Relaxed structures from a DFT study of Y on W's site beside a vacancy of S in free-standing monolayer 2H-WS2

They can include metastable forms and reference structures, such as a clean host or a free molecule. Learned potentials proposed many of the starting structures, and made any amorphous part.

A slab (S71W35Y, charge +2, net moment 1 μB), relaxed in r2SCAN+rVV10:
107
Lattice="19.0199 0 0 -9.5099 16.4717 0 0 0 19" pbc="T T F"
S -1.631 4.736 7.717
S 1.631 4.736 7.717
S 0 1.908 7.822
S -0.001 7.433 7.824
S 3.148 1.771 7.882
S 6.33 1.842 7.933
S 9.509 1.845 7.943
S 12.689 1.842 7.933
S 15.871 1.772 7.881
S 4.78 4.562 7.9
S 7.93 4.575 7.947
S 11.089 4.575 7.946
S 14.239 4.562 7.9
S 6.36 7.322 7.937
S 12.659 7.322 7.937
S -3.206 7.372 7.877
S 3.206 7.373 7.877
S -4.771 10.078 7.939
S -1.596 10.115 7.892
S 1.596 10.115 7.892
S 4.771 10.078 7.939
S -3.171 12.818 7.944
S -0.001 12.836 7.918
S 3.171 12.818 7.944
S -4.714 15.52 7.949
S 4.714 15.52 7.949
S -1.577 15.57 7.937
S 1.576 15.57 7.936
S 9.509 7.318 7.963
S 7.94 10.067 7.989
S 11.079 10.067 7.989
S -6.345 12.798 8.008
S 6.345 12.798 8.008
S 9.51 12.835 8.078
S -7.93 15.546 8.17
S 7.93 15.547 8.17
W -1.53 2.972 9.222
W 1.529 2.973 9.222
W 0 5.555 9.328
W -3.167 5.517 9.416
W 3.167 5.517 9.416
W -1.592 8.271 9.426
W 1.591 8.271 9.426
W 6.352 0.013 9.504
W 9.509 0.016 9.504
W 12.667 0.014 9.504
W 4.696 2.737 9.46
W 7.914 2.747 9.509
W 11.105 2.747 9.508
W 14.322 2.737 9.459
W 6.328 5.488 9.494
W 9.509 5.485 9.518
W 12.691 5.488 9.493
W 4.76 8.238 9.486
W 7.922 8.221 9.531
W 11.097 8.221 9.531
W 14.259 8.237 9.486
W -3.164 10.981 9.494
W 0 10.997 9.468
W 3.163 10.982 9.494
W 6.328 10.952 9.543
W 12.691 10.952 9.543
W -4.727 13.712 9.543
W -1.575 13.733 9.499
W 1.575 13.733 9.499
W 4.727 13.712 9.543
W -6.244 16.403 9.541
W 6.244 16.404 9.541
W 9.509 10.967 9.583
W -7.868 13.662 9.648
W 7.867 13.662 9.647
Y 0 0.271 10.104
S 2.884 1.867 10.939
S 16.134 1.868 10.94
S -1.516 4.62 10.923
S 1.516 4.62 10.923
S 4.7 4.567 11.017
S 14.318 4.567 11.017
S -3.146 7.318 11.008
S 0 7.332 10.955
S 3.145 7.319 11.008
S -1.571 10.058 11.032
S 1.57 10.058 11.032
S 9.509 1.84 11.074
S 6.285 1.853 11.055
S 12.733 1.853 11.055
S 7.907 4.573 11.072
S 11.112 4.573 11.071
S 6.316 7.302 11.072
S 9.51 7.3 11.093
S 12.703 7.302 11.072
S -4.721 10.036 11.075
S 4.72 10.037 11.075
S 7.908 10.028 11.118
S 11.111 10.028 11.118
S -6.254 12.732 11.144
S 6.253 12.732 11.144
S -3.129 12.793 11.079
S 0 12.808 11.057
S 3.128 12.794 11.079
S -4.661 15.55 11.107
S 4.66 15.55 11.106
S -1.571 15.567 11.066
S 1.571 15.567 11.066
S 9.51 12.77 11.181
S -7.663 15.42 11.283
S 7.662 15.421 11.283

A slab (S71W35Y, charge +2, net moment 3 μB), relaxed in r2SCAN+rVV10:
107
Lattice="19.0199 0 0 -9.5099 16.4717 0 0 0 19" pbc="T T F"
S -1.637 4.682 7.793
S 1.638 4.682 7.795
S 3.192 1.808 7.896
S 6.348 1.841 7.943
S 9.509 1.843 7.948
S 12.671 1.841 7.941
S 15.828 1.808 7.893
S 0 1.973 7.862
S 4.781 4.581 7.922
S 11.086 4.582 7.949
S 14.239 4.58 7.919
S 6.356 7.327 7.944
S 12.663 7.327 7.942
S -3.197 7.354 7.903
S 0 7.376 7.877
S 3.196 7.354 7.905
S -4.758 10.066 7.945
S -1.588 10.087 7.913
S 1.588 10.087 7.914
S 4.757 10.066 7.946
S -3.158 12.808 7.945
S -0.001 12.819 7.929
S 3.157 12.808 7.944
S -1.57 15.56 7.94
S 1.568 15.56 7.939
S 7.932 4.582 7.95
S 9.509 7.327 7.962
S 7.938 10.073 7.977
S 11.081 10.073 7.976
S -6.305 12.777 7.977
S 6.305 12.776 7.977
S 9.51 12.856 8.046
S -4.7 15.534 7.953
S 4.699 15.534 7.951
S -7.863 15.505 8.07
S 7.863 15.505 8.069
W -1.607 2.908 9.324
W 1.606 2.908 9.326
W 0 5.508 9.394
W 6.37 0.009 9.51
W 9.51 0.007 9.509
W 12.649 0.009 9.508
W 4.738 2.747 9.489
W 14.281 2.746 9.486
W 7.925 2.753 9.514
W 11.094 2.753 9.513
W -3.177 5.518 9.455
W 3.177 5.519 9.457
W 6.341 5.498 9.506
W 9.51 5.492 9.52
W 12.679 5.498 9.504
W 4.758 8.234 9.5
W 7.923 8.235 9.528
W 11.096 8.235 9.527
W 14.261 8.233 9.498
W -1.589 8.251 9.461
W 1.588 8.251 9.462
W -3.158 10.976 9.502
W 0 10.982 9.485
W 3.157 10.976 9.503
W 6.327 10.953 9.534
W 12.693 10.953 9.533
W -4.719 13.709 9.532
W -1.572 13.727 9.504
W 1.571 13.727 9.504
W 4.718 13.709 9.531
W -6.251 16.439 9.529
W 6.251 16.439 9.527
W 9.51 10.99 9.559
W -7.82 13.671 9.592
W 7.82 13.671 9.591
Y 0 0.199 9.831
S 3.038 1.867 10.992
S 15.981 1.868 10.99
S -1.545 4.592 10.98
S 1.544 4.593 10.98
S 4.734 4.584 11.043
S 14.285 4.584 11.04
S -3.156 7.323 11.038
S -0.001 7.313 11
S 3.155 7.324 11.04
S 6.321 1.846 11.068
S 9.51 1.838 11.077
S 12.699 1.846 11.066
S 7.919 4.579 11.079
S 11.101 4.579 11.077
S 6.329 7.316 11.08
S 9.51 7.316 11.09
S 12.691 7.315 11.078
S -4.726 10.042 11.078
S 4.726 10.043 11.079
S 11.102 10.05 11.105
S -1.572 10.053 11.051
S 1.571 10.054 11.052
S 7.918 10.05 11.106
S -6.251 12.739 11.126
S 6.25 12.74 11.125
S -3.132 12.793 11.081
S 0 12.801 11.066
S 3.132 12.794 11.081
S 9.509 12.824 11.121
S -4.67 15.551 11.094
S -1.565 15.557 11.075
S 1.565 15.557 11.074
S 4.669 15.552 11.092
S -7.697 15.443 11.207
S 7.697 15.443 11.206

A slab (S71W35Y, net moment 3 μB), relaxed in r2SCAN+rVV10:
107
Lattice="19.0199 0 0 -9.5099 16.4717 0 0 0 19" pbc="T T F"
S -0.001 1.953 7.784
S -1.626 4.685 7.793
S 1.624 4.685 7.791
S 3.173 1.803 7.901
S 6.341 1.839 7.95
S 15.845 1.803 7.904
S 4.772 4.575 7.928
S 14.247 4.575 7.931
S -3.192 7.354 7.914
S -0.001 7.394 7.875
S 3.191 7.355 7.912
S -1.589 10.094 7.926
S 1.588 10.095 7.925
S 0 12.823 7.943
S 9.51 1.842 7.962
S 12.678 1.839 7.952
S 7.93 4.578 7.962
S 11.09 4.577 7.964
S 6.351 7.324 7.956
S 9.51 7.321 7.973
S 12.668 7.323 7.957
S -4.757 10.067 7.956
S 4.756 10.067 7.955
S 7.933 10.067 7.984
S 11.086 10.067 7.985
S -6.318 12.784 7.984
S -3.16 12.81 7.955
S 3.159 12.811 7.956
S 6.317 12.785 7.984
S 9.509 12.833 8.037
S -7.858 15.505 8.028
S -4.701 15.53 7.951
S 4.701 15.531 7.953
S 7.856 15.506 8.029
S -1.571 15.562 7.951
S 1.571 15.562 7.953
W -1.539 2.899 9.306
W 1.538 2.898 9.304
W -0.001 5.529 9.389
W 6.362 0.005 9.515
W 9.509 0.008 9.521
W 12.657 0.005 9.517
W 4.723 2.747 9.484
W 7.918 2.749 9.524
W 11.101 2.749 9.525
W 14.296 2.747 9.488
W -3.166 5.512 9.461
W 3.165 5.513 9.458
W 6.333 5.491 9.512
W 9.509 5.489 9.531
W 12.686 5.491 9.515
W -4.753 8.235 9.51
W 4.752 8.235 9.508
W 7.922 8.23 9.536
W 11.097 8.23 9.537
W -1.588 8.255 9.469
W 1.587 8.255 9.468
W -6.324 10.957 9.54
W -3.16 10.979 9.513
W 0 10.988 9.498
W 3.16 10.979 9.512
W 6.324 10.958 9.54
W -4.725 13.713 9.535
W -1.575 13.729 9.516
W 1.574 13.729 9.516
W 4.724 13.713 9.537
W -6.259 16.436 9.517
W 6.258 16.436 9.52
W 9.51 10.977 9.562
W -7.854 13.676 9.587
W 7.853 13.676 9.588
Y 0 0.175 9.785
S 2.995 1.863 10.974
S 16.025 1.863 10.977
S -1.524 4.585 10.975
S 1.525 4.585 10.973
S 4.718 4.573 11.047
S -3.148 7.316 11.046
S 0 7.316 11.004
S 3.148 7.316 11.044
S 6.303 1.845 11.071
S 9.509 1.838 11.087
S 12.715 1.845 11.074
S 7.912 4.576 11.086
S 11.106 4.576 11.087
S 14.301 4.574 11.051
S 6.324 7.311 11.084
S 9.509 7.312 11.098
S 12.695 7.311 11.086
S -4.729 10.045 11.087
S 4.728 10.044 11.086
S 7.915 10.049 11.11
S 11.104 10.049 11.11
S -1.573 10.056 11.06
S 1.573 10.056 11.059
S -6.272 12.756 11.123
S -3.141 12.799 11.088
S -0.001 12.805 11.077
S 3.139 12.799 11.089
S 6.272 12.755 11.124
S 9.51 12.809 11.125
S -4.688 15.556 11.093
S -1.573 15.56 11.083
S 1.571 15.56 11.084
S 4.687 15.555 11.095
S -7.711 15.456 11.214
S 7.712 15.456 11.216

A slab (S71W35Y, net moment 1 μB), relaxed in r2SCAN+rVV10:
107
Lattice="19.0199 0 0 -9.5099 16.4717 0 0 0 19" pbc="T T F"
S 0 1.997 7.785
S -1.627 4.702 7.824
S 1.626 4.702 7.824
S 3.171 1.807 7.928
S 15.847 1.808 7.926
S 0 7.405 7.911
S 6.344 1.839 7.983
S 9.509 1.843 7.998
S 12.675 1.84 7.982
S 4.773 4.579 7.964
S 7.93 4.58 8
S 11.089 4.58 8
S 14.246 4.579 7.964
S 6.352 7.325 7.995
S 9.51 7.321 8.013
S 12.668 7.325 7.996
S -3.193 7.361 7.952
S 3.193 7.361 7.951
S -4.755 10.066 7.995
S -1.589 10.097 7.966
S 1.589 10.097 7.965
S 4.755 10.067 7.993
S 7.932 10.065 8.023
S 11.088 10.065 8.024
S -6.313 12.777 8.022
S -3.156 12.809 7.992
S 0 12.823 7.981
S 3.156 12.809 7.991
S 6.313 12.778 8.02
S -4.695 15.529 7.984
S 4.694 15.529 7.983
S -1.569 15.561 7.988
S 1.569 15.561 7.987
S 9.51 12.826 8.066
S -7.848 15.497 8.057
S 7.849 15.498 8.057
W -1.541 2.909 9.328
W 1.54 2.91 9.328
W 0 5.538 9.42
W 6.365 0.007 9.55
W 12.655 0.008 9.549
W 4.723 2.746 9.516
W 14.296 2.746 9.515
W -3.167 5.517 9.495
W 3.167 5.517 9.494
W -4.753 8.236 9.55
W 4.753 8.236 9.548
W -1.588 8.258 9.508
W 1.588 8.258 9.507
W 0 10.99 9.538
W -6.262 16.431 9.544
W 6.262 16.432 9.542
W 9.51 0.009 9.556
W 7.918 2.75 9.559
W 11.102 2.75 9.559
W 6.333 5.492 9.551
W 9.51 5.489 9.569
W 12.686 5.492 9.551
W 7.923 8.23 9.576
W 11.096 8.23 9.577
W -6.322 10.954 9.579
W -3.16 10.98 9.553
W 3.16 10.981 9.551
W 6.322 10.955 9.577
W 9.51 10.978 9.598
W -7.858 13.677 9.615
W -4.72 13.712 9.57
W -1.574 13.729 9.554
W 1.574 13.729 9.553
W 4.72 13.713 9.568
W 7.858 13.678 9.614
Y 0.001 0.208 9.77
S 2.99 1.871 10.995
S 16.028 1.871 10.995
S -1.521 4.587 11.004
S 1.521 4.587 11.004
S 0 7.319 11.042
S 6.302 1.845 11.106
S 9.51 1.839 11.122
S 12.717 1.845 11.105
S 4.717 4.571 11.082
S 7.912 4.575 11.123
S 11.107 4.575 11.123
S 14.302 4.57 11.082
S -3.148 7.316 11.085
S 3.148 7.317 11.083
S 6.324 7.311 11.124
S 9.509 7.311 11.138
S 12.695 7.31 11.125
S -4.728 10.045 11.128
S 4.728 10.046 11.126
S -1.573 10.058 11.1
S 1.574 10.058 11.099
S 7.915 10.05 11.148
S 11.104 10.05 11.148
S -3.14 12.801 11.127
S 0 12.808 11.116
S 3.14 12.802 11.126
S -4.688 15.557 11.124
S -1.572 15.562 11.119
S 1.573 15.562 11.119
S 4.688 15.557 11.123
S -6.273 12.758 11.153
S 6.273 12.759 11.152
S 9.51 12.81 11.157
S -7.725 15.468 11.215
S 7.726 15.469 11.214

A slab (S71W35Y, charge +1), relaxed in r2SCAN+rVV10:
107
Lattice="19.0199 0 0 -9.5099 16.4717 0 0 0 19" pbc="T T F"
S 1.619 4.754 7.737
S 0.003 1.951 7.803
S -1.639 4.689 7.777
S 3.142 1.755 7.887
S 6.322 1.84 7.948
S 15.843 1.814 7.906
S 4.768 4.559 7.92
S 14.233 4.573 7.926
S -3.2 7.359 7.897
S -0.003 7.423 7.851
S 3.202 7.376 7.904
S -4.758 10.063 7.947
S -1.585 10.104 7.914
S 1.602 10.113 7.922
S 0.014 12.832 7.942
S -4.677 15.499 7.938
S 9.501 1.842 7.966
S 12.669 1.835 7.957
S 7.918 4.575 7.967
S 11.077 4.577 7.964
S 6.35 7.324 7.964
S 9.499 7.319 7.981
S 12.654 7.322 7.951
S 4.772 10.085 7.97
S 7.93 10.072 8.008
S 11.074 10.066 7.999
S -6.324 12.777 8.006
S -3.15 12.804 7.953
S 3.179 12.826 7.971
S 6.346 12.808 8.037
S 4.739 15.549 7.997
S -1.563 15.563 7.953
S 1.585 15.567 7.961
S 9.514 12.835 8.078
S -7.868 15.51 8.126
S 7.941 15.551 8.156
W 1.504 2.974 9.218
W -1.575 2.908 9.309
W -3.174 5.519 9.445
W 3.159 5.518 9.437
W -0.011 5.552 9.357
W 6.358 0.003 9.514
W 9.513 0.011 9.525
W 12.661 0.017 9.533
W 4.681 2.726 9.468
W 7.901 2.744 9.526
W 14.285 2.748 9.494
W 11.092 2.751 9.529
W 6.318 5.483 9.516
W 9.499 5.486 9.536
W 12.676 5.493 9.51
W 4.754 8.242 9.514
W 11.091 8.224 9.543
W 14.262 8.23 9.499
W -1.591 8.262 9.451
W 1.588 8.267 9.454
W -6.317 10.94 9.545
W -3.157 10.973 9.506
W 0.004 10.993 9.492
W 3.168 10.99 9.523
W -4.709 13.698 9.543
W -1.566 13.726 9.515
W 1.584 13.734 9.525
W -6.215 16.365 9.52
W 7.918 8.226 9.552
W 6.332 10.961 9.57
W 9.505 10.975 9.592
W -7.855 13.642 9.639
W 4.731 13.724 9.569
W 7.886 13.708 9.647
W 6.305 16.46 9.571
Y 0.079 0.279 9.989
S 2.838 1.821 10.922
S 1.511 4.605 10.936
S 16.006 1.919 10.995
S -1.524 4.61 10.958
S 4.687 4.552 11.033
S 14.293 4.585 11.043
S -3.149 7.319 11.032
S -0.005 7.327 10.984
S 3.141 7.315 11.034
S 6.268 1.844 11.065
S 9.497 1.839 11.091
S 12.702 1.854 11.085
S 7.897 4.57 11.09
S 11.099 4.578 11.09
S 6.313 7.302 11.093
S 9.506 7.304 11.109
S 12.694 7.308 11.084
S -4.717 10.029 11.085
S 4.726 10.046 11.102
S 7.912 10.037 11.137
S 11.111 10.034 11.122
S -1.57 10.053 11.051
S 1.573 10.058 11.057
S -6.241 12.716 11.137
S -3.123 12.784 11.089
S 0.005 12.805 11.078
S 3.138 12.803 11.109
S -4.65 15.53 11.111
S -1.569 15.561 11.082
S 1.573 15.565 11.094
S 4.692 15.573 11.118
S 6.277 12.763 11.154
S 9.524 12.783 11.18
S -7.651 15.389 11.251
S 7.732 15.488 11.263

A slab (S71W35Y, charge +1, net moment 2 μB), relaxed in r2SCAN+rVV10:
107
Lattice="19.0199 0 0 -9.5099 16.4717 0 0 0 19" pbc="T T F"
S -0.001 1.952 7.803
S -1.63 4.69 7.786
S 1.628 4.69 7.785
S 3.182 1.804 7.895
S 6.345 1.839 7.949
S 15.836 1.804 7.898
S 4.779 4.576 7.924
S 14.24 4.575 7.927
S -3.195 7.356 7.91
S -0.001 7.394 7.871
S 3.194 7.357 7.908
S -1.589 10.094 7.923
S 1.589 10.094 7.923
S 0 12.823 7.942
S 9.51 1.843 7.961
S 12.674 1.839 7.951
S 7.932 4.579 7.959
S 11.088 4.579 7.961
S 6.355 7.326 7.952
S 9.51 7.324 7.973
S 12.665 7.325 7.954
S -4.757 10.066 7.956
S 4.757 10.067 7.956
S 7.937 10.072 7.988
S 11.082 10.071 7.988
S -6.308 12.779 7.99
S -3.157 12.81 7.956
S 3.157 12.811 7.957
S 6.307 12.78 7.991
S -4.699 15.532 7.959
S 4.699 15.533 7.962
S -1.569 15.562 7.951
S 1.57 15.562 7.952
S 9.509 12.854 8.056
S -7.869 15.51 8.083
S 7.868 15.511 8.085
W -1.562 2.901 9.296
W 1.56 2.9 9.295
W 0 5.525 9.383
W 6.369 0.007 9.518
W 9.51 0.009 9.521
W 12.651 0.008 9.521
W 4.727 2.747 9.484
W 14.292 2.748 9.487
W 7.919 2.751 9.523
W 11.1 2.751 9.525
W -3.17 5.513 9.456
W 3.17 5.514 9.453
W 6.337 5.493 9.51
W 9.51 5.491 9.53
W 12.682 5.494 9.513
W 4.754 8.232 9.507
W 7.922 8.232 9.537
W 11.097 8.232 9.538
W 14.265 8.232 9.508
W -1.589 8.254 9.465
W 1.588 8.254 9.464
W -3.158 10.977 9.513
W 0 10.987 9.497
W 3.157 10.978 9.513
W 6.326 10.952 9.544
W 12.694 10.952 9.544
W -4.718 13.711 9.541
W -1.573 13.729 9.517
W 1.573 13.729 9.518
W 4.718 13.711 9.543
W -6.254 16.439 9.53
W 6.254 16.44 9.534
W 9.51 10.987 9.57
W -7.826 13.676 9.601
W 7.826 13.676 9.602
Y 0.001 0.234 9.865
S 2.998 1.873 10.98
S 16.022 1.874 10.983
S -1.529 4.586 10.965
S 1.53 4.587 10.963
S 4.722 4.576 11.045
S 14.297 4.577 11.048
S -3.149 7.315 11.043
S 0 7.312 10.999
S 3.149 7.315 11.042
S 6.308 1.847 11.073
S 9.509 1.84 11.088
S 12.711 1.848 11.075
S 7.914 4.578 11.086
S 11.104 4.578 11.088
S 6.325 7.311 11.085
S 9.509 7.313 11.099
S 12.694 7.311 11.087
S -4.725 10.04 11.088
S 4.725 10.039 11.087
S 7.917 10.048 11.115
S 11.103 10.048 11.115
S -1.572 10.053 11.06
S 1.571 10.052 11.059
S -6.253 12.741 11.132
S 6.253 12.741 11.133
S -3.133 12.796 11.091
S -0.001 12.803 11.078
S 3.132 12.795 11.093
S 9.51 12.821 11.131
S -4.674 15.556 11.101
S -1.568 15.56 11.086
S 1.567 15.56 11.087
S 4.673 15.556 11.103
S -7.696 15.444 11.214
S 7.698 15.445 11.215

A slab (S71W35Y, charge +1, net moment 4 μB), relaxed in r2SCAN+rVV10:
107
Lattice="19.0199 0 0 -9.5099 16.4717 0 0 0 19" pbc="T T F"
S -1.636 4.68 7.804
S 1.633 4.681 7.8
S 3.183 1.807 7.896
S 6.346 1.841 7.936
S 9.511 1.841 7.944
S 12.675 1.842 7.942
S 15.836 1.808 7.904
S -0.002 1.981 7.858
S 4.774 4.581 7.918
S 7.932 4.58 7.945
S 11.09 4.58 7.948
S 14.245 4.58 7.926
S 6.352 7.326 7.939
S 12.668 7.325 7.944
S -3.193 7.352 7.912
S -0.001 7.374 7.887
S 3.192 7.353 7.908
S -4.756 10.065 7.943
S -1.587 10.084 7.919
S 1.586 10.085 7.918
S 4.755 10.067 7.941
S -3.158 12.805 7.941
S 0 12.817 7.93
S 3.158 12.807 7.943
S -4.697 15.531 7.937
S 4.697 15.533 7.943
S -1.569 15.559 7.936
S 1.57 15.559 7.939
S 9.51 7.324 7.955
S 7.933 10.069 7.966
S 11.086 10.068 7.967
S -6.313 12.78 7.965
S 6.312 12.782 7.967
S 9.509 12.835 8.019
S -7.843 15.499 8.006
S 7.839 15.5 8.009
W -1.593 2.914 9.342
W 1.593 2.913 9.336
W -0.001 5.511 9.406
W 6.367 0.006 9.5
W 9.51 0.008 9.505
W 12.652 0.007 9.506
W 4.736 2.748 9.481
W 14.283 2.748 9.49
W 7.924 2.751 9.507
W 11.095 2.751 9.511
W -3.175 5.517 9.465
W 3.174 5.517 9.459
W 6.339 5.495 9.5
W 9.51 5.493 9.514
W 12.681 5.495 9.506
W 4.757 8.237 9.497
W 7.923 8.233 9.519
W 11.096 8.233 9.52
W 14.262 8.237 9.501
W -1.589 8.251 9.47
W 1.588 8.251 9.468
W -6.325 10.958 9.525
W -3.16 10.975 9.502
W 0 10.984 9.489
W 3.159 10.975 9.502
W 6.325 10.958 9.525
W 9.509 10.98 9.543
W -4.724 13.711 9.52
W -1.573 13.726 9.502
W 1.573 13.726 9.504
W 4.723 13.711 9.524
W -6.249 16.432 9.509
W 6.248 16.432 9.516
W -7.848 13.671 9.569
W 7.847 13.671 9.571
Y 0 0.126 9.746
S 3.041 1.854 10.98
S 15.979 1.855 10.987
S -1.545 4.596 10.998
S 1.547 4.595 10.993
S 4.734 4.58 11.04
S 14.284 4.582 11.048
S -3.158 7.326 11.045
S 0.001 7.316 11.009
S 3.158 7.324 11.041
S 6.319 1.844 11.059
S 9.508 1.837 11.073
S 12.699 1.844 11.065
S 7.918 4.578 11.071
S 11.099 4.579 11.074
S 6.33 7.315 11.071
S 9.509 7.316 11.082
S 12.688 7.317 11.076
S -4.732 10.049 11.076
S 4.731 10.047 11.075
S -1.574 10.057 11.055
S 1.574 10.056 11.054
S 7.918 10.051 11.093
S 11.101 10.052 11.094
S -6.27 12.754 11.109
S -3.14 12.798 11.075
S -0.001 12.804 11.066
S 3.139 12.796 11.077
S 6.27 12.753 11.111
S 9.51 12.812 11.108
S 4.677 15.549 11.087
S -4.678 15.551 11.081
S -1.57 15.558 11.068
S 1.567 15.558 11.071
S -7.705 15.454 11.197
S 7.707 15.454 11.2

A slab (S71W35Y, charge +1, net moment 2 μB), relaxed in HSE06:
107
Lattice="18.9535 0 0 -9.4768 16.4142 0 0 0 19" pbc="T T F"
S 0.001 1.935 7.805
S -1.623 4.668 7.785
S 1.625 4.669 7.787
S 3.171 1.797 7.904
S 15.783 1.796 7.903
S 4.763 4.559 7.927
S 14.191 4.559 7.925
S -3.183 7.328 7.905
S 3.184 7.328 7.906
S 0 7.369 7.865
S -1.584 10.059 7.918
S 1.584 10.059 7.918
S 0 12.78 7.939
S 6.323 1.833 7.953
S 9.476 1.837 7.961
S 12.63 1.832 7.951
S 7.904 4.563 7.961
S 11.049 4.563 7.96
S 6.333 7.299 7.953
S 9.477 7.298 7.973
S 12.62 7.299 7.952
S -4.741 10.03 7.954
S 4.741 10.03 7.955
S 7.911 10.037 7.989
S 11.043 10.037 7.988
S -6.283 12.734 7.99
S 6.282 12.733 7.99
S -3.147 12.767 7.955
S 3.146 12.766 7.955
S -4.684 15.479 7.964
S -1.565 15.509 7.951
S 1.563 15.508 7.95
S 4.683 15.478 7.963
S 9.477 12.814 8.064
S -7.839 15.453 8.091
S 7.838 15.451 8.09
W -1.548 2.89 9.295
W 1.548 2.891 9.296
W -3.158 5.493 9.448
W 0 5.508 9.375
W 6.347 0.007 9.517
W 9.476 0.009 9.516
W 12.606 0.007 9.515
W 4.713 2.74 9.485
W 7.893 2.742 9.521
W 11.061 2.742 9.519
W 14.241 2.74 9.482
W 3.158 5.494 9.45
W 6.315 5.474 9.508
W 9.477 5.471 9.526
W 12.639 5.474 9.506
W -4.737 8.202 9.5
W -1.582 8.225 9.455
W 1.582 8.225 9.455
W 4.737 8.203 9.501
W 7.895 8.203 9.533
W 11.059 8.203 9.533
W -3.146 10.938 9.505
W 0 10.947 9.487
W 3.146 10.938 9.506
W 6.303 10.914 9.541
W 12.65 10.914 9.54
W -4.701 13.661 9.539
W -1.567 13.681 9.511
W 1.566 13.681 9.511
W 4.7 13.661 9.539
W -6.228 16.385 9.536
W 6.227 16.383 9.535
W 9.477 10.946 9.567
W -7.787 13.626 9.602
W 7.787 13.625 9.601
Y -0.001 0.229 9.877
S 2.991 1.873 10.977
S 15.962 1.872 10.975
S -1.52 4.573 10.956
S 1.521 4.574 10.957
S 4.705 4.563 11.039
S 14.249 4.563 11.037
S -3.136 7.29 11.03
S 0 7.288 10.986
S 3.136 7.29 11.031
S -1.566 10.016 11.045
S 1.565 10.016 11.046
S 6.289 1.842 11.067
S 9.477 1.834 11.079
S 12.665 1.842 11.065
S 7.887 4.563 11.078
S 11.067 4.563 11.077
S 6.302 7.286 11.077
S 9.477 7.287 11.09
S 12.652 7.285 11.075
S -4.706 10.002 11.076
S 4.706 10.002 11.077
S 7.889 10.012 11.107
S 11.065 10.011 11.107
S -6.225 12.691 11.128
S -3.119 12.748 11.082
S 3.118 12.749 11.082
S 6.225 12.692 11.128
S 0 12.756 11.065
S 9.477 12.779 11.122
S -4.654 15.5 11.097
S -1.561 15.504 11.077
S 1.561 15.505 11.077
S 4.652 15.5 11.096
S -7.659 15.383 11.215
S 7.658 15.382 11.215

A slab (S71W35Y, charge +1), relaxed in HSE06:
107
Lattice="18.9535 0 0 -9.4768 16.4142 0 0 0 19" pbc="T T F"
S 1.617 4.74 7.737
S 0.004 1.943 7.805
S -1.634 4.675 7.776
S -0.002 7.401 7.85
S 3.128 1.745 7.897
S 15.791 1.806 7.908
S 4.751 4.542 7.923
S 14.184 4.557 7.925
S -3.189 7.334 7.896
S 3.193 7.35 7.906
S -4.742 10.028 7.947
S -1.578 10.07 7.913
S 1.599 10.079 7.922
S 0.016 12.787 7.941
S -4.658 15.443 7.94
S 6.298 1.834 7.95
S 9.467 1.836 7.964
S 12.625 1.828 7.955
S 7.89 4.559 7.967
S 11.038 4.561 7.962
S 6.328 7.298 7.966
S 9.466 7.294 7.98
S 12.61 7.298 7.951
S 4.757 10.05 7.971
S 7.903 10.036 8.009
S 11.035 10.031 8
S -6.304 12.734 8.008
S -3.138 12.759 7.952
S 3.172 12.781 7.97
S 6.328 12.764 8.04
S -1.557 15.509 7.952
S 1.581 15.513 7.96
S 4.725 15.495 7.998
S 9.482 12.79 8.081
S -7.836 15.456 8.132
S 7.916 15.496 8.166
W 1.49 2.97 9.216
W -1.567 2.904 9.303
W -3.161 5.501 9.44
W -0.01 5.538 9.351
W 3.149 5.499 9.436
W -1.585 8.235 9.446
W 6.338 0.002 9.511
W 9.481 0.01 9.519
W 12.617 0.018 9.527
W 4.665 2.719 9.468
W 7.874 2.735 9.522
W 11.054 2.742 9.522
W 14.234 2.739 9.488
W 6.296 5.463 9.513
W 9.465 5.466 9.531
W 12.632 5.474 9.504
W 1.583 8.239 9.45
W 4.738 8.214 9.511
W 7.892 8.197 9.547
W 11.052 8.194 9.537
W 14.213 8.202 9.494
W -6.294 10.902 9.541
W -3.144 10.934 9.501
W 0.006 10.956 9.487
W 3.158 10.953 9.518
W -4.689 13.649 9.539
W -1.559 13.678 9.509
W 1.581 13.686 9.52
W -6.19 16.302 9.522
W 6.311 10.923 9.567
W 9.472 10.934 9.589
W -7.831 13.591 9.64
W 4.715 13.675 9.565
W 7.863 13.661 9.648
W 6.285 16.4 9.57
Y 0.083 0.27 10.007
S 2.826 1.813 10.915
S -1.516 4.598 10.949
S 1.502 4.593 10.932
S 15.949 1.92 10.986
S 4.67 4.537 11.028
S 14.244 4.57 11.033
S -3.137 7.294 11.022
S -0.005 7.303 10.975
S 3.13 7.291 11.027
S -1.563 10.019 11.041
S 1.568 10.024 11.048
S 6.249 1.838 11.057
S 9.466 1.833 11.08
S 12.657 1.849 11.074
S 7.871 4.554 11.081
S 11.061 4.562 11.079
S 6.292 7.276 11.084
S 9.474 7.277 11.099
S 12.651 7.282 11.074
S -4.7 9.994 11.075
S 4.709 10.011 11.095
S 7.884 10 11.13
S 11.075 9.997 11.113
S -6.216 12.669 11.13
S -3.109 12.738 11.08
S 6.256 12.717 11.148
S 0.007 12.761 11.068
S 3.128 12.759 11.1
S -4.627 15.472 11.106
S -1.56 15.506 11.072
S 1.568 15.511 11.083
S 4.673 15.518 11.11
S 9.493 12.731 11.177
S -7.61 15.327 11.25
S 7.694 15.43 11.263
